Relaxed structures from a DFT study of these cases:
- tetrakis(tert-butoxo)hafnium adsorbed on a full inhibitor layer of butanethiol (bound by BuSH → C4H9S* + ½ H2; 5.7 per nm²) on bare Ru(0001)
- the reaction Hf(OtBu)4 → C16H35HfO4* + H* (by C-H scission; Hf(OtBu)4 = tetrakis(tert-butoxo)hafnium) at a full inhibitor layer of butanethiol (bound by BuSH → C4H9S* + ½ H2; 5.7 per nm²) on bare Ru(0001)
- the reaction [C4H9S]* + Hf(OtBu)4 → OtBu* + [C4H9S]Hf(OtBu)3 (Hf(OtBu)4 = tetrakis(tert-butoxo)hafnium) at a full inhibitor layer of butanethiol (bound by BuSH → C4H9S* + ½ H2; 5.7 per nm²) on bare Ru(0001)
- the reaction Hf(OtBu)4 → Hf(OtBu)3* + OtBu* (Hf(OtBu)4 = tetrakis(tert-butoxo)hafnium) at a full inhibitor layer of butanethiol (bound by BuSH → C4H9S* + ½ H2; 5.7 per nm²) on bare Ru(0001)
- tetrakis(tert-butoxo)hafnium adsorbed on a full inhibitor layer of butanethiol (bound by BuSH → C4H9S* + ½ H2; 5.7 per nm²), less one molecule per cell, on bare Ru(0001)
- the reaction Hf(OtBu)4 → C16H35HfO4* + H* (by C-H scission; Hf(OtBu)4 = tetrakis(tert-butoxo)hafnium) at a full inhibitor layer of butanethiol (bound by BuSH → C4H9S* + ½ H2; 5.7 per nm²), less one molecule per cell, on bare Ru(0001)
- the reaction [C4H9S]* + Hf(OtBu)4 → OtBu* + [C4H9S]Hf(OtBu)3 (Hf(OtBu)4 = tetrakis(tert-butoxo)hafnium) at a full inhibitor layer of butanethiol (bound by BuSH → C4H9S* + ½ H2; 5.7 per nm²), less one molecule per cell, on bare Ru(0001)
- the reaction Hf(OtBu)4 → Hf(OtBu)3* + OtBu* (Hf(OtBu)4 = tetrakis(tert-butoxo)hafnium) at a full inhibitor layer of butanethiol (bound by BuSH → C4H9S* + ½ H2; 5.7 per nm²), less one molecule per cell, on bare Ru(0001)

They can include metastable forms and reference structures, such as a clean host or a free molecule. Learned potentials proposed many of the starting structures, and made any amorphous part.

A slab (C52H117HfO4Ru100S9), relaxed in r2SCAN+rVV10 with the first 50 atoms held:
283
Lattice="13.485 0 0 -6.7425 11.6784 0 0 0 35" pbc="T T F"
Ru 0 1.557 6
Ru 2.697 1.557 6
Ru 5.394 1.557 6
Ru 8.091 1.557 6
Ru 10.788 1.557 6
Ru -1.349 3.893 6
Ru 1.348 3.893 6
Ru 4.045 3.893 6
Ru 6.742 3.893 6
Ru 9.439 3.893 6
Ru -2.697 6.229 6
Ru 0 6.229 6
Ru 2.697 6.229 6
Ru 5.394 6.229 6
Ru 8.091 6.229 6
Ru -4.046 8.564 6
Ru -1.349 8.564 6
Ru 1.348 8.564 6
Ru 4.045 8.564 6
Ru 6.742 8.564 6
Ru -5.394 10.9 6
Ru -2.697 10.9 6
Ru 0 10.9 6
Ru 2.697 10.9 6
Ru 5.394 10.9 6
Ru 1.348 0.779 8.126
Ru 4.045 0.779 8.126
Ru 6.742 0.779 8.126
Ru 9.439 0.779 8.126
Ru 12.136 0.779 8.126
Ru 0 3.114 8.126
Ru 2.697 3.114 8.126
Ru 5.394 3.114 8.126
Ru 8.091 3.114 8.126
Ru 10.788 3.114 8.126
Ru -1.349 5.45 8.126
Ru 1.348 5.45 8.126
Ru 4.045 5.45 8.126
Ru 6.742 5.45 8.126
Ru 9.439 5.45 8.126
Ru -2.697 7.786 8.126
Ru 0 7.786 8.126
Ru 2.697 7.786 8.126
Ru 5.394 7.786 8.126
Ru 8.091 7.786 8.126
Ru -4.046 10.121 8.126
Ru -1.349 10.121 8.126
Ru 1.348 10.121 8.126
Ru 4.045 10.121 8.126
Ru 6.742 10.121 8.126
Ru 5.388 1.555 10.238
Ru 8.087 1.551 10.241
Ru 10.784 1.558 10.239
Ru -1.358 3.894 10.247
Ru 1.357 3.883 10.25
Ru 6.734 3.899 10.243
Ru -2.701 6.234 10.232
Ru -0.009 6.223 10.232
Ru 8.091 6.23 10.242
Ru -4.05 8.569 10.24
Ru -1.346 8.557 10.243
Ru 1.354 8.555 10.249
Ru 4.052 8.565 10.236
Ru -2.708 10.902 10.239
Ru 0.004 10.904 10.246
Ru 2.701 10.9 10.233
Ru 0.01 1.554 10.258
Ru 2.69 1.568 10.252
Ru 4.041 3.892 10.254
Ru 9.446 3.895 10.252
Ru 2.697 6.231 10.258
Ru 5.4 6.241 10.251
Ru 6.737 8.571 10.27
Ru -5.392 10.904 10.266
Ru 5.398 10.9 10.258
Ru 1.353 0.784 12.344
Ru 4.052 0.773 12.295
Ru 6.771 0.773 12.316
Ru 9.433 0.768 12.294
Ru 12.128 0.78 12.316
Ru -0.006 3.136 12.316
Ru 5.398 3.095 12.312
Ru 10.776 3.112 12.319
Ru 8.07 3.151 12.296
Ru -1.336 5.437 12.303
Ru 4.049 5.422 12.311
Ru 9.412 5.434 12.324
Ru 1.333 5.479 12.294
Ru 6.752 5.466 12.281
Ru -2.679 7.747 12.309
Ru 0.006 7.794 12.318
Ru 2.703 7.771 12.324
Ru 8.086 7.775 12.32
Ru -4.02 10.121 12.327
Ru -1.34 10.116 12.299
Ru 1.341 10.129 12.314
Ru 4.044 10.115 12.314
Ru 2.687 3.148 12.354
Ru 5.427 7.77 12.352
Ru 6.747 10.176 12.351
S 5.361 1.502 14.046
S -4.028 8.493 14.018
S 4.027 8.573 14.027
S 0.012 9.315 14.045
S 10.655 1.563 14.069
S -0.16 4.605 14.119
S 3.601 4.303 14.294
S 8.508 4.397 14.256
S -5.878 11.334 14.326
H 6.238 4.67 15.129
H 7.111 6.214 15.103
H 2.077 6.026 15.165
H -0.114 1.668 15.253
H -2.218 4.229 15.274
C 7.197 5.15 15.347
H 8.66 1.403 15.372
H 3.557 1.804 15.536
C -0.039 0.642 15.619
C 9.708 1.251 15.643
C -1.217 4.485 15.623
C 2.859 5.389 15.587
H 12.436 0.238 15.715
C 4.533 1.336 15.685
H 9.872 0.187 15.833
H 4.379 0.262 15.822
H -1.667 6.564 15.833
C -4.494 8.26 15.782
H 7.914 8.442 15.798
C 3.864 8.893 15.84
H 3.708 6.021 15.87
C 0.182 9.106 15.862
H 3.238 9.787 15.905
H 5.793 9.806 15.895
H 9.178 7.201 15.987
H 1.068 8.483 16.005
H -0.815 3.652 16.207
H -0.694 8.537 16.178
H 1.18 10.962 16.234
H -0.562 11.067 16.191
H 3.314 8.049 16.262
C -1.191 5.769 16.421
H 5.765 8.145 16.449
H 1.428 4.098 16.536
C 5.218 9.092 16.492
H -3.931 10.21 16.452
H 9.886 3.148 16.607
H -0.151 6.077 16.579
C 0.265 10.452 16.551
H 5.331 3.061 16.658
H -2.701 8.986 16.734
H 1.739 0.951 16.785
H 6.346 1.634 16.811
C 5.304 1.977 16.819
C 10.128 2.103 16.818
C 2.375 4.593 16.783
C 7.64 4.933 16.787
C -3.781 9.17 16.759
C 0.727 0.553 16.929
H 8.701 5.195 16.869
H 11.21 2.05 16.952
H 3.091 3.794 17.008
H 7.575 3.866 17.035
H -5.891 11.177 17.205
H 6.93 6.812 17.517
H -2.963 5.537 17.624
H -0.056 2.355 17.808
H 5.797 5.498 17.768
C -1.881 5.603 17.774
C 6.864 5.758 17.804
H 1.609 6.355 17.757
C 5.1 9.57 17.942
H 8.346 1.705 17.957
C 2.217 5.478 18.015
H 4.439 10.447 17.969
C 0.046 1.296 18.075
C 9.432 1.669 18.105
H 3.593 1.893 18.109
H 8.07 9.086 18.147
C 0.215 10.368 18.075
H 12.513 0.911 18.202
C 4.662 1.659 18.166
H -1.586 4.643 18.215
C -4.326 8.952 18.169
H 4.725 0.581 18.347
H 9.672 0.62 18.319
H 3.203 5.87 18.291
H -1.797 7.701 18.321
H 6.076 9.931 18.284
H 2.321 9.977 18.334
H 1.325 8.526 18.39
H -0.741 9.93 18.382
H -4.161 7.91 18.466
H 3.664 8.052 18.548
H 0.224 11.389 18.472
C -1.555 6.724 18.747
C 1.365 9.579 18.68
C 4.597 8.496 18.898
H -3.859 10.93 18.909
H 0.613 4.36 18.951
H -0.49 6.728 18.992
H 5.329 7.69 18.986
H 9.583 3.589 19.095
H 5.182 3.501 19.178
C 1.599 4.758 19.204
C 7.408 5.589 19.216
H 8.472 5.841 19.248
C -3.72 9.888 19.202
H 1.835 1.488 19.291
C 5.287 2.422 19.323
C 9.82 2.541 19.292
H -2.647 9.716 19.314
C 0.795 1.169 19.393
H 6.356 2.202 19.411
H 10.893 2.476 19.488
H 2.224 3.916 19.516
H 7.306 4.559 19.562
H 0.8 0.132 19.735
H -2.109 6.624 19.683
H 1.364 9.618 19.772
H 6.894 6.235 19.93
H 4.411 8.89 19.899
H 1.483 5.425 20.062
H 0.34 1.781 20.176
H 9.295 2.241 20.202
H -4.18 9.752 20.185
H 4.817 2.166 20.276
H 4.503 11.22 20.371
H 3.828 5.702 20.628
H -0.71 8.557 20.648
H -0.233 11.025 20.736
H 6.362 9.63 20.943
H 11.999 0.862 21.277
C 11.333 0.002 21.358
H 5.209 4.949 21.447
H 5.038 6.716 21.429
C 4.492 5.771 21.492
H -2.165 8.734 21.642
H 10.345 0.355 21.66
C -1.083 8.587 21.673
H -1.687 11.284 21.71
C -0.621 11.05 21.755
C 6.453 10.087 21.93
H -6.266 10.864 21.884
H 2.186 4.364 22.054
H -0.874 7.622 22.141
H 6.633 0.168 22.3
O 0.999 9.436 22.448
C -0.392 9.706 22.442
C 5.115 10.674 22.376
O 4.178 9.616 22.475
H 6.778 9.321 22.638
C 3.688 5.73 22.787
O 2.78 6.823 22.784
H 3.533 3.57 22.886
C 2.878 4.443 22.892
Hf 2.63 8.713 23.186
H 12.714 0.469 23.723
C 5.255 11.324 23.749
H 2.3 4.44 23.819
H 5.187 6.806 23.916
C -0.884 9.757 23.886
H -1.952 9.982 23.929
H 5.337 5.046 24.03
C 4.623 5.871 23.986
H 11.032 0.037 24.08
H -0.713 8.797 24.378
H -0.343 10.528 24.437
H 5.596 10.587 24.479
H 4.047 5.88 24.914
O 2.602 8.944 25.083
H 2.313 6.716 26.463
H 0.805 7.643 26.513
C 2.589 8.859 26.494
H 4.537 7.928 26.554
H 4.571 9.695 26.674
H 0.864 10.144 26.674
H 2.415 10.999 26.707
C 1.829 7.597 26.889
C 4.034 8.796 26.981
C 1.891 10.101 27.038
H 1.795 7.484 27.975
H 4.075 8.722 28.07
H 1.873 10.091 28.129

A slab (C52H117HfO4Ru100S9), relaxed in r2SCAN+rVV10 with the first 50 atoms held:
283
Lattice="13.485 0 0 -6.7425 11.6784 0 0 0 35" pbc="T T F"
Ru 0 1.557 6
Ru 2.697 1.557 6
Ru 5.394 1.557 6
Ru 8.091 1.557 6
Ru 10.788 1.557 6
Ru -1.349 3.893 6
Ru 1.348 3.893 6
Ru 4.045 3.893 6
Ru 6.742 3.893 6
Ru 9.439 3.893 6
Ru -2.697 6.229 6
Ru 0 6.229 6
Ru 2.697 6.229 6
Ru 5.394 6.229 6
Ru 8.091 6.229 6
Ru -4.046 8.564 6
Ru -1.349 8.564 6
Ru 1.348 8.564 6
Ru 4.045 8.564 6
Ru 6.742 8.564 6
Ru -5.394 10.9 6
Ru -2.697 10.9 6
Ru 0 10.9 6
Ru 2.697 10.9 6
Ru 5.394 10.9 6
Ru 1.348 0.779 8.126
Ru 4.045 0.779 8.126
Ru 6.742 0.779 8.126
Ru 9.439 0.779 8.126
Ru 12.136 0.779 8.126
Ru 0 3.114 8.126
Ru 2.697 3.114 8.126
Ru 5.394 3.114 8.126
Ru 8.091 3.114 8.126
Ru 10.788 3.114 8.126
Ru -1.349 5.45 8.126
Ru 1.348 5.45 8.126
Ru 4.045 5.45 8.126
Ru 6.742 5.45 8.126
Ru 9.439 5.45 8.126
Ru -2.697 7.786 8.126
Ru 0 7.786 8.126
Ru 2.697 7.786 8.126
Ru 5.394 7.786 8.126
Ru 8.091 7.786 8.126
Ru -4.046 10.121 8.126
Ru -1.349 10.121 8.126
Ru 1.348 10.121 8.126
Ru 4.045 10.121 8.126
Ru 6.742 10.121 8.126
Ru 5.39 1.553 10.236
Ru 10.784 1.56 10.248
Ru -1.356 3.893 10.245
Ru 6.731 3.903 10.243
Ru -2.7 6.228 10.237
Ru 5.393 6.242 10.234
Ru 8.086 6.228 10.239
Ru -4.048 8.57 10.237
Ru -1.347 8.556 10.248
Ru 4.052 8.568 10.233
Ru -2.709 10.902 10.234
Ru 0.005 10.9 10.244
Ru 2.7 10.897 10.229
Ru 8.097 1.548 10.256
Ru 0.006 1.553 10.261
Ru 2.692 1.569 10.254
Ru 1.359 3.883 10.251
Ru 4.041 3.894 10.254
Ru 9.456 3.89 10.256
Ru -0.01 6.226 10.251
Ru 2.694 6.228 10.255
Ru 1.354 8.557 10.253
Ru 6.735 8.565 10.263
Ru -5.39 10.904 10.256
Ru 5.392 10.901 10.255
Ru 1.354 0.784 12.335
Ru 4.048 0.766 12.301
Ru 6.774 0.762 12.315
Ru 9.438 0.76 12.313
Ru 12.134 0.774 12.309
Ru 0.001 3.12 12.316
Ru 5.396 3.087 12.309
Ru 8.067 3.129 12.291
Ru 10.78 3.092 12.338
Ru -1.359 5.425 12.315
Ru 4.053 5.422 12.305
Ru 6.774 5.447 12.295
Ru 9.423 5.446 12.317
Ru 1.33 5.464 12.306
Ru -2.679 7.753 12.301
Ru 0.021 7.78 12.326
Ru 2.699 7.77 12.318
Ru 5.423 7.773 12.339
Ru 8.086 7.783 12.312
Ru -4.019 10.118 12.32
Ru -1.327 10.122 12.299
Ru 1.313 10.118 12.303
Ru 4.041 10.11 12.309
Ru 6.739 10.167 12.332
Ru 2.7 3.146 12.362
S 5.379 1.486 14.031
S -4.028 8.514 14.002
S 4.032 8.579 14.019
S -0.116 4.625 14.074
S 8.086 4.727 14.138
S -0.021 9.404 14.106
S 10.521 1.646 14.154
S 3.676 4.306 14.303
S -5.923 11.315 14.283
H -0.275 1.584 15.237
H 1.986 5.842 15.189
H 7.191 6.622 15.27
H 8.502 1.52 15.447
H 6.164 5.201 15.502
C 7.195 5.565 15.544
C -0.074 0.577 15.606
C 2.91 5.402 15.571
H -2.572 5.678 15.647
H 1.519 10.541 15.561
H 3.769 1.809 15.721
C 9.483 1.941 15.679
H 3.639 6.209 15.701
H -1.127 6.655 15.744
C 0.515 10.145 15.725
H 12.457 0.079 15.79
C 4.791 1.424 15.773
H 9.382 3.026 15.76
H -1.365 3.612 15.821
C -0.779 4.535 15.789
C -4.326 8.49 15.812
C 3.978 9.019 15.814
H 6.07 9.405 15.817
H 3.624 10.052 15.838
H 8.099 8.731 15.924
H -0.159 10.988 15.892
H 4.748 0.363 16.035
H -4.157 7.456 16.119
C -1.603 5.757 16.154
H -3.651 10.472 16.217
H 3.229 8.369 16.27
H 5.584 3.286 16.435
H 0.091 4.422 16.44
H 5.629 7.823 16.44
C 5.345 8.879 16.449
H -2.404 9.244 16.388
H 1.783 1.036 16.57
H 6.694 1.942 16.644
H 1.106 8.286 16.621
C -3.461 9.458 16.584
C 5.642 2.233 16.728
H 2.026 3.803 16.707
H 10.301 0.268 16.752
C 0.819 0.585 16.835
H 8.932 5.512 16.804
C 10.108 1.335 16.916
C 2.697 4.657 16.874
C 7.858 5.313 16.885
C 0.472 9.147 16.863
H -0.542 8.748 16.978
H 11.085 1.796 17.093
H -5.706 11.23 17.131
H 3.646 4.231 17.219
H 7.76 4.256 17.157
H 1.274 6.12 17.531
H -0.024 2.352 17.72
C -1.77 5.907 17.669
H 7.361 7.24 17.692
H 10.332 4.251 17.94
C 2.132 5.58 17.947
H -2.481 6.719 17.858
C 5.391 9.431 17.874
H 5.097 10.488 17.851
H 8.296 0.958 18.016
C 0.225 1.328 18.025
C 7.265 6.19 17.985
H 6.189 5.995 18.056
H -0.82 6.234 18.106
C -3.753 9.37 18.08
H 1.953 10.142 18.065
C 9.242 1.492 18.164
C 5.16 2.049 18.165
H 4.069 2.145 18.185
H 2.883 6.345 18.181
H 6.428 9.417 18.228
C 0.924 9.781 18.175
H 12.765 0.858 18.317
H 8.979 2.548 18.293
H -1.483 3.852 18.324
H -4.821 9.555 18.251
C -2.235 4.642 18.383
H -3.572 8.348 18.43
H 0.317 10.674 18.369
H 5.378 1.026 18.486
H 3.48 8.614 18.506
H -3.154 11.378 18.602
H -1.86 10.188 18.74
H 5.546 4.065 18.855
C 4.511 8.675 18.859
C -2.93 10.351 18.896
H 2.101 1.873 18.959
H 0.921 4.131 19.001
H 4.871 7.652 19.001
C 5.772 3.036 19.145
C 1.174 1.354 19.213
H 6.859 2.932 19.18
C 1.711 4.855 19.214
H 1.394 7.916 19.175
C 7.927 5.991 19.342
H 8.985 6.26 19.299
H 3.5 11.613 19.307
C 9.941 0.981 19.418
H -2.429 4.83 19.441
C 0.826 8.83 19.359
H 1.436 0.34 19.519
H -0.213 8.537 19.54
H 10.845 1.563 19.617
H 2.551 4.308 19.653
H 7.865 4.952 19.671
H 4.49 9.16 19.836
H 1.333 5.548 19.968
H -3.128 10.258 19.966
H 0.735 1.862 20.075
H 7.456 6.615 20.106
H 5.394 2.884 20.158
H 6.892 0.435 20.314
H 9.304 1.037 20.303
H 1.21 9.288 20.274
H 6.195 10.799 20.345
H 3.012 7.337 20.952
H -0.595 10.675 21.03
C 6.283 0.073 21.145
H 5.304 0.553 21.092
H 6.456 9.25 21.166
C 6.608 10.329 21.24
H -5.803 10.527 21.273
H 12.335 1.172 21.701
H 3.519 5.793 21.658
H 7.77 2.275 21.814
H 0.65 7.082 21.788
C 3.39 6.859 21.858
H 4.366 7.293 22.09
O 4.539 10.564 22.401
C 6.974 0.375 22.469
H 1.04 5.5 22.49
C 5.922 10.871 22.488
O 1.505 11.431 22.454
C 12.804 0.71 22.57
H 0.369 1.012 22.603
C 7.182 1.877 22.643
H 6.226 2.404 22.673
C 1.029 6.576 22.678
C 2.425 7.09 23.017
O 2.33 8.484 23.25
Hf 2.849 10.332 23.311
H 12.307 1.081 23.47
H 0.347 6.778 23.507
H -0.672 10.4 23.524
H 7.718 2.074 23.574
C -0.578 11.484 23.631
H 5.161 0.237 23.666
H 6.354 9.125 23.682
C 6.494 10.207 23.737
H -5.923 10.411 23.839
H 3.033 5.349 24.162
C 2.945 6.43 24.291
H 3.929 6.829 24.547
H 6.666 0.022 24.576
H 5.983 10.581 24.627
H 2.264 6.628 25.12
O 3.04 10.846 25.149
H 7.73 0.014 26.624
H 9.034 1.213 26.604
H 1.529 9.237 26.596
C 2.974 10.843 26.563
H 11.462 0.427 26.719
H 3.213 8.7 26.689
H 5.069 10.37 26.8
C 8.729 0.243 26.999
C 2.508 9.464 27.022
C 4.367 11.147 27.105
H 8.68 0.308 28.088
H 2.433 9.418 28.111
H 4.358 11.194 28.196

A slab (C48H108HfO4Ru100S8), relaxed in r2SCAN+rVV10 with the first 50 atoms held:
269
Lattice="13.485 0 0 -6.7425 11.6784 0 0 0 35" pbc="T T F"
Ru 0 1.557 6
Ru 2.697 1.557 6
Ru 5.394 1.557 6
Ru 8.091 1.557 6
Ru 10.788 1.557 6
Ru -1.349 3.893 6
Ru 1.348 3.893 6
Ru 4.045 3.893 6
Ru 6.742 3.893 6
Ru 9.439 3.893 6
Ru -2.697 6.229 6
Ru 0 6.229 6
Ru 2.697 6.229 6
Ru 5.394 6.229 6
Ru 8.091 6.229 6
Ru -4.046 8.564 6
Ru -1.349 8.564 6
Ru 1.348 8.564 6
Ru 4.045 8.564 6
Ru 6.742 8.564 6
Ru -5.394 10.9 6
Ru -2.697 10.9 6
Ru 0 10.9 6
Ru 2.697 10.9 6
Ru 5.394 10.9 6
Ru 1.348 0.779 8.126
Ru 4.045 0.779 8.126
Ru 6.742 0.779 8.126
Ru 9.439 0.779 8.126
Ru 12.136 0.779 8.126
Ru 0 3.114 8.126
Ru 2.697 3.114 8.126
Ru 5.394 3.114 8.126
Ru 8.091 3.114 8.126
Ru 10.788 3.114 8.126
Ru -1.349 5.45 8.126
Ru 1.348 5.45 8.126
Ru 4.045 5.45 8.126
Ru 6.742 5.45 8.126
Ru 9.439 5.45 8.126
Ru -2.697 7.786 8.126
Ru 0 7.786 8.126
Ru 2.697 7.786 8.126
Ru 5.394 7.786 8.126
Ru 8.091 7.786 8.126
Ru -4.046 10.121 8.126
Ru -1.349 10.121 8.126
Ru 1.348 10.121 8.126
Ru 4.045 10.121 8.126
Ru 6.742 10.121 8.126
Ru 5.388 1.559 10.237
Ru 8.093 1.553 10.243
Ru 10.789 1.558 10.233
Ru -1.359 3.891 10.243
Ru 6.738 3.9 10.247
Ru -2.707 6.242 10.23
Ru -0.006 6.224 10.231
Ru -4.048 8.569 10.236
Ru 4.052 8.563 10.234
Ru -5.389 10.907 10.249
Ru -2.699 10.906 10.234
Ru 0.004 10.906 10.248
Ru 2.704 10.904 10.236
Ru 0.006 1.545 10.255
Ru 2.685 1.561 10.255
Ru 1.359 3.884 10.253
Ru 4.043 3.89 10.258
Ru 9.446 3.895 10.254
Ru 2.697 6.23 10.264
Ru 5.399 6.235 10.25
Ru 8.093 6.231 10.252
Ru -1.356 8.558 10.256
Ru 1.356 8.556 10.253
Ru 6.745 8.564 10.26
Ru 5.395 10.901 10.263
Ru 1.352 0.777 12.3
Ru 4.03 0.767 12.316
Ru 6.785 0.778 12.315
Ru 9.454 0.766 12.306
Ru 0.01 3.115 12.316
Ru 5.409 3.103 12.318
Ru 10.789 3.098 12.325
Ru 8.086 3.157 12.308
Ru -1.353 5.448 12.29
Ru 4.042 5.419 12.324
Ru 9.426 5.425 12.321
Ru 1.325 5.47 12.307
Ru 6.743 5.466 12.281
Ru -2.696 7.764 12.327
Ru 0.001 7.798 12.321
Ru 2.7 7.768 12.328
Ru 5.43 7.767 12.34
Ru 8.069 7.791 12.336
Ru -4.039 10.137 12.304
Ru -1.341 10.116 12.307
Ru 1.345 10.133 12.317
Ru 4.049 10.119 12.317
Ru 6.762 10.16 12.286
Ru 12.183 0.747 12.351
Ru 2.697 3.138 12.365
S 5.382 1.501 14.033
S 4.064 8.563 14.015
S 0.013 9.324 14.049
S 10.738 1.535 14.079
S -0.172 4.623 14.062
S -4.089 8.631 14.065
S 3.564 4.288 14.318
S 8.642 4.364 14.27
H 7.008 6.151 14.756
H -4.295 11.425 14.88
H -5.878 10.724 15.027
H 2.311 6.175 15.221
C 7.345 5.239 15.268
H 8.746 1.487 15.383
H -1.986 4.023 15.433
H 6.492 4.563 15.363
H 5.075 10.727 15.51
C 9.773 1.215 15.642
C 2.576 5.184 15.599
C -4.924 10.831 15.558
C 4.687 1.363 15.739
H 3.697 1.818 15.653
C -1.025 4.475 15.682
H 1.657 4.615 15.743
H -1.793 6.467 15.714
C -4.292 9.466 15.727
H 9.825 0.131 15.767
C 4.087 8.862 15.836
H 4.564 0.289 15.91
H 1.495 1.88 15.933
C 0.08 9.112 15.877
H -0.059 1.094 16.094
H 0.831 8.339 16.059
H 3.079 9.218 16.074
H 6.135 9.445 16.06
H -3.28 9.528 16.144
H -0.222 11.207 16.106
H -0.899 8.715 16.159
C 5.143 9.886 16.21
H -0.441 3.773 16.285
H 4.242 7.89 16.309
H -4.891 8.791 16.348
C -1.192 5.816 16.362
H 8.841 6.23 16.435
H 1.422 10.705 16.382
H -0.214 6.296 16.477
C 0.901 1.245 16.599
H 10.255 3.037 16.643
H 5.607 3.097 16.585
C 7.978 5.572 16.607
C 0.382 10.426 16.572
H 4.316 5.755 16.727
H 6.528 1.62 16.824
C 5.513 2.031 16.815
C 10.27 1.966 16.858
C 3.363 5.242 16.893
C -5.147 11.591 16.856
H 8.379 4.649 17.049
H 11.309 1.697 17.078
H 3.616 4.223 17.207
H 6.601 7.133 17.154
H 2.555 0.079 17.359
H 0.72 1.792 17.53
H -5.744 10.982 17.543
H -2.827 5.179 17.6
C 7.024 6.224 17.598
C -1.854 5.664 17.728
H 2.431 6.985 17.737
C 5 10.38 17.652
H 8.369 2.027 17.845
H 6.179 5.551 17.779
H 3.96 10.681 17.821
H 5.597 11.289 17.775
H -2.658 7.675 17.853
C 2.584 5.934 18.008
C 9.39 1.711 18.08
H 3.838 2.242 18.147
H 1.583 5.489 18.077
C 0.118 10.389 18.077
C 4.866 1.861 18.189
H 9.336 0.635 18.287
H -1.254 4.988 18.35
H -0.927 10.101 18.25
H 4.78 0.792 18.42
C -2.039 6.993 18.444
H 0.929 8.414 18.507
H 6.468 9.07 18.547
H 0.229 11.403 18.475
H -1.079 7.484 18.619
H 4.826 8.439 18.625
C 5.422 9.354 18.693
H 2.089 9.726 18.701
H 8.543 7.244 18.759
C 1.039 9.448 18.841
C 7.717 6.546 18.914
H 9.91 3.529 19.139
H 5.749 3.634 19.067
H -3.177 10.437 19.149
H -4.72 9.569 19.205
C 9.882 2.451 19.316
C 5.633 2.571 19.296
H 4.277 6.287 19.326
H 6.635 2.15 19.417
H 8.139 5.636 19.352
C 3.28 5.84 19.359
H -2.527 6.86 19.412
H 10.894 2.135 19.585
H 2.239 0.939 19.726
H 3.403 4.796 19.66
H 7.042 6.986 19.65
H 5.322 9.742 19.709
C -3.874 9.91 19.805
H -6.003 11.676 19.828
H 0.831 9.471 19.912
H 2.714 6.35 20.141
H 9.237 2.269 20.178
H -3.37 9.036 20.221
H 5.119 2.494 20.256
C 1.614 0.336 20.389
H 3.554 11.125 20.506
H 3.425 8.628 20.876
C -4.355 10.817 20.933
H 6.102 5.27 20.978
H 4.273 0.182 21.17
H 1.271 0.965 21.214
C 3.26 11.278 21.547
H 2.172 11.373 21.586
H 8.504 5.541 21.714
O -5.223 10.065 21.757
C -3.171 11.281 21.776
H 10.447 0.534 21.894
C 3.157 8.795 21.92
C 5.787 5.224 22.02
H 2.068 8.789 22.005
H 4.786 5.655 22.095
H -2.644 10.419 22.189
H 5.737 4.175 22.32
O 5.152 10.048 22.305
C 3.741 10.117 22.411
O 6.767 7.349 22.484
H 3.556 7.967 22.512
H 3.227 0.227 22.602
C 8.177 5.444 22.75
Hf 6.849 9.254 22.776
C 6.762 5.995 22.904
H 8.221 4.391 23.034
H 8.869 6.003 23.384
C 3.381 10.352 23.876
H 2.299 10.423 24.008
H 3.838 11.277 24.231
C 6.32 5.941 24.364
H 5.315 6.357 24.466
H 3.752 9.529 24.491
O 7.154 9.553 24.644
H 6.307 4.913 24.733
H 1.813 0.101 24.925
H 6.999 6.528 24.984
H -3.866 10.374 25.091
C -4.646 10.956 25.584
H 12.957 0.03 25.837
C 7.626 10.075 25.87
H -4.7 8.302 26.287
C 6.503 10.892 26.502
H -4.239 11.374 26.507
H 5.63 10.261 26.671
C 8.01 8.902 26.767
H 7.141 8.267 26.945
H 6.819 11.315 27.457
H -5.097 9.253 27.729
